Relaxed crystal structures

Cu3In (P63/mmc), relaxed in r2SCAN:
{"group": "P6_3/mmc", "cell": {"a": 5.447, "c": 4.307}, "sites": [["Cu", "6h", 0.8438, 0.6876, 0.25], ["In", "2c", "1/3", "2/3", 0.25]]}

Cu3Pb (P63/mmc), relaxed in r2SCAN:
{"group": "P6_3/mmc", "cell": {"a": 5.798, "c": 4.219}, "sites": [["Cu", "6h", 0.8553, 0.7106, 0.25], ["Pb", "2c", "1/3", "2/3", 0.25]]}

Cu3Ge (P63/mmc), relaxed in PBEsol:
{"group": "P6_3/mmc", "cell": {"a": 5.198, "c": 4.18}, "sites": [["Cu", "6h", 0.8356, 0.6712, 0.25], ["Ge", "2c", "1/3", "2/3", 0.25]]}
